Relaxed structures from a DFT study of Zr on Al's site paired with one Al vacancy in Al3Zr (I4/mmm)

They can include metastable forms and reference structures, such as a clean host or a free molecule. Learned potentials proposed many of the starting structures, and made any amorphous part.

A periodic cell (Al94Zr33), relaxed in r2SCAN:
127
Lattice="8.0032 -8.0032 0 -8.0032 -8.0032 0 0 0 -17.2244" pbc="T T T"
Al -0.016 -14.006 -17.22
Al -6.009 -8.015 -17.216
Al -3.989 -5.989 -17.217
Al -0.016 -6.001 -17.22
Al 4.014 -6.015 -17.217
Al 1.994 -3.989 -17.216
Zr 0.006 -12.001 -15.181
Zr 4.001 -12.001 -15.174
Zr -4.003 -8 -15.181
Zr 0.006 -8.006 -15.181
Zr 4.001 -8.006 -15.174
Zr 8.001 -8.002 -15.179
Zr -0.002 -4.002 -15.179
Zr 4 -4.004 -15.181
Al -2 -14.002 -15.068
Al 2 -14.001 -15.055
Al -6.001 -10.003 -15.065
Al -1.999 -10.003 -15.105
Al 6 -10.003 -15.071
Al -2 -6.005 -15.068
Al 2 -6.006 -15.055
Al 2.001 -10.003 -15.034
Al 0.001 -14.002 -12.919
Al -1.999 -12.003 -12.925
Al 1.999 -12.005 -12.913
Al -3.999 -10.003 -12.924
Al -0.001 -10.003 -12.92
Al 4.005 -10.003 -12.913
Al -6 -8.002 -12.918
Al -1.999 -8.004 -12.925
Al 1.999 -8.002 -12.913
Al 6.002 -8.001 -12.919
Al -4 -6.003 -12.917
Al 0.001 -6.005 -12.919
Al 4.003 -6 -12.917
Al -2.001 -4.002 -12.919
Al 2.003 -4.002 -12.918
Al -0.001 -2 -12.921
Al -3.999 -12.003 -10.779
Al 0.001 -12.003 -10.777
Al -3.999 -8.004 -10.779
Al 0.001 -8.004 -10.776
Al 4.003 -8.003 -10.781
Al -4.001 -4.001 -10.781
Al 0 -4 -10.786
Al 0 0 -10.786
Zr -1.999 -14.003 -10.652
Zr -5.999 -10.003 -10.656
Zr -1.998 -10.003 -10.658
Zr -1.999 -6.004 -10.652
Zr -2.001 -2 -10.656
Zr 1.999 -10.003 -10.648
Zr -6.002 -6.001 -10.648
Zr 2.001 -6.002 -10.648
Al -0.002 -14.002 -8.611
Al -1.998 -11.994 -8.602
Al 2.001 -12.002 -8.61
Al -3.99 -10.003 -8.605
Al -0.008 -10.003 -8.599
Al 4.002 -10.003 -8.611
Al -6 -8.006 -8.616
Al -1.998 -8.013 -8.602
Al 2.001 -8.005 -8.61
Al 6.002 -8.004 -8.612
Al -3.998 -6.003 -8.613
Al -0.002 -6.005 -8.611
Al 4.005 -6 -8.613
Al -2.001 -4 -8.612
Al 2.004 -3.998 -8.616
Al -0.001 -2 -8.616
Zr -2 -14.005 -6.573
Zr 2.002 -10.003 -6.559
Zr -6.002 -6.006 -6.589
Zr -2 -6.002 -6.573
Zr 2.001 -5.997 -6.589
Zr -2 -2 -6.575
Zr 2 -2 -6.572
Zr -2.001 -10.003 -6.502
Al -4.006 -7.996 -6.453
Al 3.997 -4.008 -6.453
Al 0.011 -12.008 -6.431
Al 4 -12.003 -6.417
Al 0.01 -7.998 -6.431
Al 4 -8.003 -6.417
Al 8.002 -8.003 -6.428
Al -0.002 -4.001 -6.428
Al 0.012 -14.028 -4.309
Al -2.001 -12.087 -4.322
Al 2.024 -12.023 -4.293
Al -4.082 -10.003 -4.328
Al 0.11 -10.003 -4.277
Al 3.99 -10.003 -4.275
Al -6.022 -7.99 -4.313
Al 2.023 -7.984 -4.293
Al 6 -8.012 -4.3
Al -2.001 -7.92 -4.322
Al -4.011 -5.985 -4.31
Al 0.012 -5.978 -4.309
Al 3.992 -6.018 -4.31
Al -2.004 -3.991 -4.3
Al 1.981 -4.013 -4.313
Al -0.01 -2 -4.306
Zr -1.992 -10.003 -2.361
Al -5.999 -10.003 -2.161
Al 5.966 -10.003 -2.157
Al 1.999 -13.979 -2.14
Zr 0.048 -12.072 -2.056
Zr -4.071 -7.929 -2.057
Zr 0.048 -7.935 -2.056
Al -2.003 -5.994 -2.149
Al 1.999 -6.028 -2.14
Al 6.001 -6.01 -2.148
Zr 3.933 -4.074 -2.057
Zr 4.012 -7.991 -2.037
Zr -3.991 -4.012 -2.037
Zr -0.005 -3.993 -2.044
Zr -0.005 -0.007 -2.044
Al -0.011 -10.003 -0.07
Al -1.996 -11.981 -0.042
Al 2.008 -11.972 -0.012
Al -3.978 -10.003 -0.039
Al 3.98 -10.003 -0.021
Al -1.996 -8.026 -0.042
Al 2.008 -8.035 -0.012
Al 5.995 -8.01 -0.003
Al -2.008 -3.994 -0.003
Al -0.009 -2 0.001

A periodic cell (Al94Zr33), relaxed in r2SCAN:
127
Lattice="8.0032 -8.0032 0 -8.0032 -8.0032 0 0 0 -17.2244" pbc="T T T"
Al -0.011 -14.013 -17.215
Al 2.009 -11.993 -17.215
Al -6.007 -8.015 -17.216
Al 2.007 -8.015 -17.216
Al -3.989 -5.997 -17.216
Al -0.013 -5.995 -17.213
Al 4.015 -6.007 -17.216
Al -2.001 -3.991 -17.22
Al 1.994 -3.988 -17.213
Al -0.01 -2 -17.22
Zr 0.003 -12.007 -15.183
Zr -4.003 -8.001 -15.18
Zr 0.002 -8.002 -15.181
Zr 4.002 -8.003 -15.178
Zr -4.001 -4.001 -15.178
Zr 0 -4.001 -15.174
Zr 4.001 -4.003 -15.181
Zr 0 0.001 -15.178
Al -2 -14.003 -15.057
Al -6 -10.003 -15.053
Al -2 -10.004 -15.087
Al 1.999 -10.004 -15.057
Al -2.001 -6.004 -15.053
Al -2.001 -2 -15.056
Al -6.002 -6.002 -15.036
Al 2.001 -6.002 -15.032
Al -0.001 -14.005 -12.915
Al -2.003 -12.004 -12.92
Al 2.001 -12.002 -12.915
Al -4 -10.004 -12.915
Al 0 -10.001 -12.92
Al 4 -10.003 -12.912
Al -6 -8.003 -12.91
Al -2 -8.004 -12.915
Al 1.997 -8.005 -12.91
Al 6.002 -8 -12.912
Al -4.001 -6.003 -12.91
Al -0.001 -6.006 -12.909
Al 4.004 -5.998 -12.91
Al -2.002 -4.001 -12.912
Al 2.005 -3.999 -12.909
Al 0 -1.999 -12.912
Al -0.001 -16.002 -10.766
Al -3.998 -12.002 -10.757
Al -0.001 -12.003 -10.803
Al 3.998 -12.003 -10.766
Al -4.001 -8.003 -10.764
Al -0.002 -8.006 -10.757
Al 4.001 -8.002 -10.77
Al -0.001 -4 -10.774
Zr -6 -10.002 -10.651
Zr -1.997 -10.007 -10.655
Zr 6.002 -10.002 -10.657
Zr -2.002 -6.004 -10.651
Zr -1.997 -13.998 -10.65
Zr 1.997 -14.001 -10.65
Zr 1.994 -10.007 -10.65
Zr 2.001 -6.002 -10.649
Al -0.003 -13.98 -8.585
Al -1.979 -11.993 -8.572
Al 1.976 -12.001 -8.585
Al -3.99 -10.001 -8.598
Al -0.011 -10.025 -8.572
Al 3.997 -9.999 -8.608
Al -5.999 -7.998 -8.607
Al -2.003 -8.014 -8.598
Al 2 -8.008 -8.608
Al 5.999 -7.998 -8.608
Al -4.006 -6.005 -8.607
Al -0.004 -6 -8.612
Al 4.007 -6.001 -8.608
Al -2 -3.999 -8.612
Al 2 -3.997 -8.612
Al -0.002 -2.001 -8.612
Zr 2.016 -9.987 -6.572
Zr -5.995 -6.01 -6.589
Zr -2.002 -5.997 -6.566
Zr 1.998 -5.998 -6.586
Zr 5.986 -6.017 -6.572
Zr -1.999 -2.002 -6.574
Zr 1.997 -1.999 -6.566
Al -3.977 -12.01 -6.465
Zr -2.019 -9.985 -6.506
Al -4.01 -7.993 -6.467
Al 0.006 -8.027 -6.465
Al 4.001 -8.002 -6.452
Al -0.003 -15.974 -6.445
Al 3.97 -12.001 -6.444
Al -0.001 -3.999 -6.437
Al -1.986 -12.089 -4.364
Al 0.085 -10.018 -4.364
Al 0.008 -14.019 -4.343
Al 2.015 -12.012 -4.343
Al -4.081 -10.002 -4.335
Al 4.01 -10.002 -4.313
Al -6.025 -7.99 -4.321
Al 2.019 -7.987 -4.321
Al 6.001 -8.01 -4.313
Al -2.002 -7.923 -4.336
Al -4.014 -5.979 -4.321
Al 0.012 -5.981 -4.316
Al 3.987 -6.02 -4.321
Al -2.003 -3.992 -4.309
Al 1.98 -4.012 -4.316
Al -0.008 -1.998 -4.309
Zr -1.993 -10.011 -2.369
Al -2.001 -14.003 -2.182
Al 1.999 -10.003 -2.182
Al 6 -10.001 -2.17
Al -6.001 -6.003 -2.164
Al -2.001 -6 -2.171
Al 2.001 -6.002 -2.152
Al 1.999 -2 -2.171
Zr 0.072 -12.076 -2.06
Zr -4.064 -7.939 -2.056
Zr 0.065 -7.933 -2.056
Zr 3.932 -4.066 -2.056
Zr 4.006 -8.006 -2.037
Zr -3.995 -3.996 -2.042
Zr -0.006 -3.995 -2.038
Zr -0.005 -0.005 -2.042
Al -1.999 -11.979 -0.04
Al -3.973 -10.004 -0.039
Al -0.025 -10.005 -0.041
Al 4.011 -10.003 0.001
Al -2 -8.031 -0.039
Al 6.002 -8.011 0.001

A periodic cell (Al94Zr33), relaxed in r2SCAN:
127
Lattice="8.0032 -8.0032 0 -8.0032 -8.0032 0 0 0 -17.2244" pbc="T T T"
Al 2.007 -8.014 -17.214
Al -0.011 -5.996 -17.214
Al 4.013 -6.008 -17.214
Al 1.995 -3.99 -17.214
Zr 0.005 -12.01 -15.177
Zr -4.007 -7.997 -15.177
Zr 0.001 -8.002 -15.18
Zr 4.003 -8.004 -15.177
Zr -4.002 -4.002 -15.171
Zr -0.001 -4 -15.177
Zr 4.001 -4.002 -15.18
Zr 0.001 0.001 -15.171
Al -1.998 -14.003 -15.071
Al -6 -10.001 -15.071
Al -2.001 -10.004 -15.102
Al 1.999 -10.006 -15.071
Al -2.003 -6.004 -15.071
Al -2.001 -2 -15.068
Al -6.002 -6.002 -15.005
Al 2.001 -6.002 -15.043
Al -0.005 -14.003 -12.911
Al -2 -12.005 -12.923
Al 1.998 -11.999 -12.911
Al -4.002 -10.003 -12.923
Al 0.001 -10.004 -12.923
Al 4.002 -10.004 -12.918
Al -6 -8.008 -12.911
Al -2.001 -8.002 -12.923
Al 1.999 -8.005 -12.917
Al 6.003 -8.003 -12.918
Al -3.996 -6.005 -12.911
Al -0.002 -6.004 -12.917
Al 4.004 -6 -12.917
Al -2.001 -4.001 -12.918
Al 2.003 -3.999 -12.917
Al 0 -2 -12.918
Al -4.001 -12.004 -10.78
Al -0.001 -12.003 -10.775
Al -4 -8.004 -10.775
Al -0.001 -8.004 -10.78
Al 4.002 -8.003 -10.786
Al -4.001 -4.001 -10.782
Al 0 -4.001 -10.786
Al 0 0 -10.782
Zr -2 -14.003 -10.651
Zr -6 -10.003 -10.651
Zr -2.001 -10.004 -10.659
Zr 1.999 -10.004 -10.651
Zr -2.001 -6.004 -10.651
Zr 2.001 -6.002 -10.653
Zr -2.001 -2 -10.656
Zr -6.002 -6.002 -10.647
Al -0.002 -14.003 -8.612
Al -1.999 -11.994 -8.602
Al 1.999 -12.002 -8.612
Al -3.991 -10.002 -8.602
Al -0.01 -10.005 -8.602
Al 4.002 -10.004 -8.613
Al -6 -8.005 -8.612
Al -2.002 -8.013 -8.602
Al 1.999 -8.005 -8.616
Al 6.003 -8.003 -8.613
Al -3.999 -6.004 -8.612
Al -0.002 -6.004 -8.616
Al 4.004 -6 -8.616
Al -2.001 -4 -8.613
Al 2.003 -3.999 -8.616
Al 0 -2 -8.613
Zr 2.001 -10.002 -6.569
Zr -6.002 -6.002 -6.585
Zr -1.999 -6.002 -6.569
Zr 2.001 -6.002 -6.591
Zr 6.001 -6.002 -6.569
Zr -2.001 -2 -6.579
Zr 2.001 -2.002 -6.569
Zr -2.001 -10.004 -6.505
Al 0.007 -7.996 -6.45
Al 3.995 -4.008 -6.45
Al 0.009 -12.014 -6.442
Al -4.011 -7.993 -6.442
Al 4.003 -8.005 -6.428
Al -4.001 -4 -6.425
Al -0.002 -3.999 -6.428
Al 0 0 -6.425
Al 0.018 -14.032 -4.298
Al -2 -12.087 -4.325
Al 2.028 -12.021 -4.298
Al -4.084 -10.003 -4.325
Al 0.083 -10.005 -4.325
Al 4.01 -10.002 -4.301
Al -6.03 -7.986 -4.298
Al 2.02 -7.991 -4.314
Al 6.001 -8.011 -4.301
Al -2.002 -7.92 -4.325
Al -4.019 -5.975 -4.298
Al 0.012 -5.983 -4.314
Al 3.99 -6.021 -4.314
Al -1.999 -3.993 -4.301
Al 1.982 -4.013 -4.314
Al -0.008 -2.002 -4.301
Zr -2.001 -10.004 -2.34
Al -1.979 -14.011 -2.156
Al -6.008 -9.982 -2.155
Al 2.007 -10.025 -2.156
Al -2.022 -5.996 -2.155
Zr 0.08 -12.084 -2.053
Zr -4.081 -7.923 -2.053
Zr 0.069 -7.934 -2.059
Al 2.001 -6.002 -2.146
Zr 3.933 -4.07 -2.059
Al -2.001 -2 -2.147
Zr 4.006 -8.007 -2.042
Zr -3.987 -3.987 -2.04
Zr -0.004 -3.997 -2.042
Zr -0.014 -0.014 -2.04
Al 0.012 -14.018 -0.001
Al -1.991 -11.977 -0.044
Al 2.013 -12.017 -0.001
Al -3.974 -9.994 -0.044
Al -0.027 -10.013 -0.044
Al 4.016 -10.009 -0.001
Al -6.014 -7.991 -0.001
Al -2.011 -8.03 -0.044
Al 6.008 -8.017 -0.001
Al -4.014 -5.99 -0.001
Al -2.006 -3.987 -0.001
Al -0.014 -1.995 -0.001

A periodic cell (Al94Zr33), relaxed in r2SCAN:
127
Lattice="8.0032 -8.0032 0 -8.0032 -8.0032 0 0 0 -17.2244" pbc="T T T"
Al -0.008 -14.007 -17.204
Al 2.003 -11.996 -17.203
Al 4.012 -10.003 -17.214
Al -6.005 -8.011 -17.203
Al 2.003 -8.011 -17.203
Al 6.002 -8.013 -17.214
Al -3.994 -5.999 -17.203
Al -0.008 -5.999 -17.203
Al 4.01 -6.004 -17.204
Al -2.001 -3.99 -17.214
Al 1.998 -3.993 -17.203
Al -0.011 -2 -17.214
Zr 0.015 -12.019 -15.178
Zr -4.017 -7.987 -15.178
Zr 0.015 -7.987 -15.178
Zr 4.003 -8.004 -15.172
Zr -4 -3.999 -15.172
Zr -0.002 -3.999 -15.172
Zr 3.986 -4.016 -15.178
Zr -0.002 -0.001 -15.172
Al -2.001 -13.971 -15.056
Al -5.969 -10.003 -15.056
Al 1.967 -10.003 -15.056
Al -2.001 -6.035 -15.056
Al -2.001 -2 -15.055
Al -6.003 -6.002 -15.039
Al 2.001 -6.002 -15.038
Al -0.004 -14.004 -12.919
Al -2.001 -11.991 -12.949
Al 2 -12 -12.919
Al -3.989 -10.003 -12.949
Al -0.013 -10.003 -12.949
Al 4 -10.003 -12.916
Al -6.002 -8.006 -12.919
Al -2.001 -8.015 -12.949
Al 2 -8.006 -12.919
Al 6.002 -8.001 -12.916
Al -3.998 -6.002 -12.919
Al -0.004 -6.002 -12.919
Al 4.005 -6.001 -12.919
Al -2.001 -4.002 -12.916
Al 2.001 -3.997 -12.919
Al 0.001 -2 -12.916
Al -3.999 -12.002 -10.805
Al -0.003 -12.001 -10.805
Al -3.999 -8.005 -10.805
Al -0.003 -8.005 -10.805
Al 4.001 -8.002 -10.798
Al -4.002 -4.001 -10.798
Al 0 -4.001 -10.798
Al 0 0.001 -10.798
Zr -2.001 -10.003 -10.668
Zr 2.001 -10.003 -10.652
Zr -2.001 -6.001 -10.652
Zr 6.002 -6.002 -10.652
Zr -2.001 -2 -10.654
Zr 2 -2 -10.652
Zr -6.003 -6.002 -10.647
Zr 2.001 -6.002 -10.647
Al -0.003 -14.002 -8.619
Al -2.001 -11.994 -8.61
Al 1.998 -12.001 -8.619
Al -3.992 -10.003 -8.61
Al -0.01 -10.003 -8.61
Al 4.002 -10.003 -8.615
Al -6 -8.005 -8.619
Al -2.001 -8.012 -8.61
Al 1.998 -8.005 -8.619
Al 6.002 -8.003 -8.615
Al -3.999 -6.004 -8.619
Al -0.003 -6.004 -8.619
Al 4.004 -5.999 -8.619
Al -2.001 -4 -8.615
Al 2.003 -3.998 -8.619
Al -0.001 -2 -8.615
Zr 2.001 -10.003 -6.57
Zr -6.003 -6.002 -6.59
Zr -2.001 -6.001 -6.57
Zr 2.001 -6.002 -6.59
Zr 6.002 -6.002 -6.57
Zr -2.001 -2 -6.573
Zr 2 -2 -6.57
Al 0.005 -12.01 -6.464
Zr -2.001 -10.003 -6.507
Al -4.008 -7.997 -6.464
Al 0.006 -7.997 -6.464
Al 3.996 -4.007 -6.464
Al 4.002 -8.002 -6.437
Al -4.002 -4.001 -6.437
Al 0 -4.001 -6.437
Al 0 0.001 -6.437
Al 0.012 -14.024 -4.31
Al -2.001 -12.088 -4.328
Al 2.019 -12.016 -4.31
Al -4.086 -10.003 -4.328
Al 0.083 -10.003 -4.328
Al 4.006 -10.003 -4.301
Al -6.021 -7.99 -4.31
Al 2.019 -7.99 -4.31
Al 6.002 -8.007 -4.301
Al -2.001 -7.919 -4.328
Al -4.014 -5.983 -4.31
Al 0.012 -5.983 -4.31
Al 3.989 -6.02 -4.31
Al -2.001 -3.996 -4.301
Al 1.982 -4.013 -4.31
Al -0.005 -2 -4.301
Zr -2.001 -10.003 -2.366
Al -2.001 -14.002 -2.136
Zr 0.062 -12.067 -2.053
Al -6 -10.003 -2.136
Al 1.998 -10.003 -2.136
Zr -4.065 -7.94 -2.053
Zr 0.062 -7.94 -2.053
Al -6.003 -6.002 -2.129
Al -2.001 -6.004 -2.136
Al 2.001 -6.002 -2.129
Zr 3.939 -4.063 -2.053
Al -2.001 -2 -2.143
Zr 4.005 -8.006 -2.038
Zr -3.998 -3.997 -2.038
Zr -0.004 -3.997 -2.038
Zr -0.004 -0.003 -2.038
Al -2.001 -11.96 0
Al -3.958 -10.003 0
Al -0.044 -10.003 0
Al -2.001 -8.047 0

A periodic cell (Al94Zr33), relaxed in r2SCAN:
127
Lattice="8.0032 -8.0032 0 -8.0032 -8.0032 0 0 0 -17.2244" pbc="T T T"
Al 0.015 -13.981 -17.204
Al 3.964 -10.044 -17.221
Al -6.012 -8.036 -17.211
Al 2.007 -7.99 -17.212
Al 6.001 -8.014 -17.217
Al -4.043 -5.955 -17.215
Al -0.019 -5.992 -17.212
Al 4.02 -6.005 -17.209
Al -2.042 -3.993 -17.218
Al 1.993 -3.989 -17.21
Al -0.018 -2.005 -17.218
Zr -0.015 -12.005 -15.158
Zr -4.011 -7.999 -15.185
Zr 0.005 -8 -15.182
Zr 3.994 -8.006 -15.181
Zr -3.99 -4.002 -15.153
Zr -0.007 -4.002 -15.175
Zr 4.003 -4.003 -15.178
Zr 0.001 -0.004 -15.177
Al 1.995 -13.981 -15.083
Al -2 -10.002 -15.096
Al 1.994 -10.029 -15.103
Al 5.997 -10.005 -15.069
Al -2.007 -6.004 -15.069
Al 6.003 -6.003 -15.068
Al 2.001 -2.005 -15.056
Al 2 -5.998 -15.033
Al 0 -13.996 -12.923
Al -2 -12.005 -12.925
Al 1.998 -12.003 -12.932
Al -4.004 -10.001 -12.922
Al 0.001 -10.011 -12.929
Al 3.999 -10.012 -12.925
Al -6.002 -7.997 -12.922
Al -2.002 -8.002 -12.925
Al 1.998 -8.012 -12.923
Al 6.001 -8.003 -12.921
Al -4.003 -5.997 -12.923
Al -0.002 -6.005 -12.916
Al 4.001 -6.001 -12.917
Al -2.003 -4.002 -12.921
Al 2.003 -4 -12.913
Al 0 -2 -12.919
Al -3.999 -12.003 -10.786
Al 0.001 -12.003 -10.784
Al 4 -12.003 -10.789
Al -4.002 -8.002 -10.788
Al 0.001 -8.003 -10.788
Al 4 -8.003 -10.794
Al -0.003 -4 -10.793
Al 0 0.001 -10.794
Zr -2.001 -14.003 -10.651
Zr -2.001 -10.002 -10.659
Zr 6.002 -10.001 -10.656
Zr -2.001 -6.005 -10.651
Zr -6.001 -10.004 -10.65
Zr 1.998 -10.002 -10.647
Zr -6.003 -6.003 -10.645
Zr 2.001 -5.999 -10.647
Al -0.003 -14.003 -8.614
Al -2.001 -11.993 -8.605
Al 1.999 -12.001 -8.616
Al -3.991 -10.004 -8.605
Al -0.01 -10.002 -8.606
Al 4.003 -10.001 -8.616
Al -6.001 -8.005 -8.615
Al -2 -8.012 -8.605
Al 2 -8.004 -8.615
Al 6.003 -8.002 -8.615
Al -3.999 -6.004 -8.616
Al -0.002 -6.001 -8.615
Al 4.005 -5.997 -8.614
Al -2 -3.999 -8.616
Al 2.003 -3.997 -8.615
Al -0.001 -2 -8.615
Zr -1.999 -14.005 -6.569
Zr 2.003 -10 -6.575
Zr 6.002 -10.001 -6.577
Zr -6.002 -6.002 -6.593
Zr -2 -6 -6.571
Zr 2.002 -5.998 -6.59
Zr 2.001 -2 -6.57
Al 0.011 -12.009 -6.457
Zr -1.999 -10.001 -6.503
Al -4.008 -7.995 -6.453
Al 0.009 -7.995 -6.452
Al 3.998 -4.006 -6.455
Al 4 -12.002 -6.434
Al -8.002 -8.001 -6.429
Al 4.002 -8.001 -6.429
Al -0.002 -3.999 -6.43
Al 0.016 -14.015 -4.304
Al -1.994 -12.087 -4.321
Al 2.022 -12.014 -4.302
Al -4.083 -10 -4.323
Al 0.09 -10.01 -4.321
Al 4.009 -10.006 -4.299
Al -6.022 -7.984 -4.306
Al 2.022 -7.992 -4.308
Al 6.004 -8.007 -4.299
Al -2.001 -7.918 -4.325
Al -4.013 -5.975 -4.307
Al 0.015 -5.982 -4.312
Al 3.991 -6.021 -4.309
Al -2.002 -3.993 -4.302
Al 1.983 -4.013 -4.313
Al -0.007 -1.998 -4.302
Zr -1.998 -10.005 -2.362
Al 1.999 -2.004 -2.154
Al -1.994 -14.001 -2.138
Al 2.003 -13.989 -2.116
Zr 0.069 -12.06 -2.061
Al 2.006 -10.019 -2.12
Al 5.999 -10.002 -2.142
Zr -4.075 -7.936 -2.05
Zr 0.07 -7.937 -2.052
Al -2.005 -6.004 -2.141
Al 2 -5.998 -2.143
Zr 3.938 -4.068 -2.051
Zr -3.986 -3.995 -2.067
Zr 4.004 -8.004 -2.036
Zr -0.011 -3.997 -2.039
Zr -0.001 -0.003 -2.035
Al -1.965 -11.977 -0.031
Al -3.969 -10.008 -0.034
Al 0.004 -10.033 -0.028
Al -2.001 -8.034 -0.035

A periodic cell (Al94Zr33), relaxed in r2SCAN:
127
Lattice="8.0032 -8.0032 0 -8.0032 -8.0032 0 0 0 -17.2244" pbc="T T T"
Al 2.008 -11.997 -17.221
Al 4.016 -10.004 -17.22
Al 2.008 -8.011 -17.221
Zr -3.992 -12.005 -15.176
Zr 0.001 -11.997 -15.184
Zr -7.99 -8.007 -15.179
Zr -3.992 -8.003 -15.177
Zr 0.001 -8.011 -15.184
Zr 4.009 -8.006 -15.184
Zr -3.995 -3.998 -15.184
Zr 0.013 -3.998 -15.179
Al -1.991 -14.005 -15.075
Al -5.987 -10.004 -15.078
Al 2.005 -10.004 -15.071
Al -5.996 -6 -15.064
Al -1.991 -6.002 -15.075
Al 2.007 -6.004 -15.064
Al -1.99 -2.001 -15.064
Al -1.998 -10.004 -15.037
Al 0.001 -14.006 -12.925
Al -1.997 -12.009 -12.921
Al 1.998 -12.002 -12.923
Al -3.999 -10.004 -12.917
Al 0 -10.004 -12.92
Al 3.998 -10.004 -12.921
Al -5.999 -8.004 -12.922
Al -1.997 -7.999 -12.921
Al 1.998 -8.005 -12.923
Al 6.006 -8.005 -12.923
Al -3.999 -6 -12.922
Al 0.001 -6.001 -12.925
Al 4.004 -6.005 -12.922
Al -1.997 -4 -12.923
Al 2.004 -4.001 -12.922
Al 0.007 -2.001 -12.922
Al -0.006 -12.006 -10.789
Al 3.996 -12.001 -10.785
Al -4.004 -8 -10.788
Al -0.006 -8.002 -10.788
Al 3.996 -8.006 -10.785
Al -0.002 -3.997 -10.782
Al 3.999 -4.004 -10.788
Al -0.002 -0.004 -10.782
Zr 1.994 -14.003 -10.653
Zr -2.001 -10.004 -10.663
Zr 1.99 -10.004 -10.658
Zr 5.997 -10.004 -10.662
Zr -2.002 -5.997 -10.656
Zr 1.994 -6.005 -10.653
Zr 6.001 -6.008 -10.656
Zr 2.001 -2 -10.659
Al -0.007 -14.017 -8.614
Al -2.004 -12.019 -8.622
Al 1.981 -12.002 -8.608
Al -4.002 -10.004 -8.623
Al -0.014 -10.004 -8.621
Al 3.983 -10.004 -8.603
Al -6.005 -8.006 -8.613
Al -2.004 -7.989 -8.622
Al 1.981 -8.005 -8.608
Al 5.994 -8.015 -8.617
Al -4.012 -5.992 -8.616
Al -0.007 -5.991 -8.614
Al 3.991 -6.013 -8.616
Al -2.009 -3.989 -8.617
Al 1.998 -3.999 -8.613
Al -0.003 -2.001 -8.614
Zr 1.991 -14.011 -6.582
Zr -5.99 -10.004 -6.568
Zr -2.05 -10.004 -6.605
Zr 1.985 -10.004 -6.563
Zr 5.998 -10.004 -6.569
Zr -2.019 -5.963 -6.59
Zr 1.991 -5.996 -6.582
Zr 5.985 -6.041 -6.59
Al -0.027 -12.009 -6.412
Al 3.985 -11.998 -6.422
Al -4.016 -7.977 -6.447
Al -0.027 -7.998 -6.413
Al 3.985 -8.01 -6.422
Al 0.002 -3.991 -6.436
Al 3.987 -4.027 -6.447
Al 0.002 -0.01 -6.437
Al 0.014 -14.023 -4.313
Al -2.068 -12.151 -4.318
Al 1.979 -11.988 -4.29
Al -3.9 -10.004 -4.276
Al 3.997 -10.004 -4.285
Al -5.978 -8.013 -4.309
Al 1.979 -8.02 -4.29
Al 6.006 -8.014 -4.303
Al -2.068 -7.857 -4.318
Al -4.024 -5.963 -4.304
Al 0.014 -5.985 -4.313
Al 3.978 -6.041 -4.303
Al -1.998 -3.99 -4.303
Al 2.026 -3.991 -4.309
Al 0.021 -2.001 -4.31
Zr -0.225 -10.004 -4.185
Al -5.937 -10.004 -2.179
Al 1.957 -10.004 -2.171
Al -5.974 -6.015 -2.163
Al 2.029 -5.99 -2.163
Al -1.986 -2.001 -2.171
Zr -7.981 -8.017 -2.052
Al -2.004 -5.986 -2.144
Al 5.999 -6.018 -2.144
Zr 0.022 -3.988 -2.052
Zr 0.018 -12.085 -2.015
Zr -3.982 -12.022 -2.041
Zr -3.982 -7.986 -2.041
Zr 4.017 -8.014 -2.032
Zr 0.018 -7.923 -2.015
Zr -3.986 -3.99 -2.032
Al -0.033 -10.004 -0.054
Al 0.023 -14.012 -0.001
Al -1.998 -12.01 -0.007
Al -3.958 -10.004 -0.021
Al -5.978 -8.008 -0.01
Al -1.998 -7.998 -0.007
Al 6.018 -8.008 -0.002
Al -3.997 -6.003 -0.005
Al 0.023 -5.996 -0.001
Al 4.006 -6.001 -0.004
Al -1.985 -3.996 -0.002
Al 2.025 -3.996 -0.01
Al 0.019 -2.001 -0.003
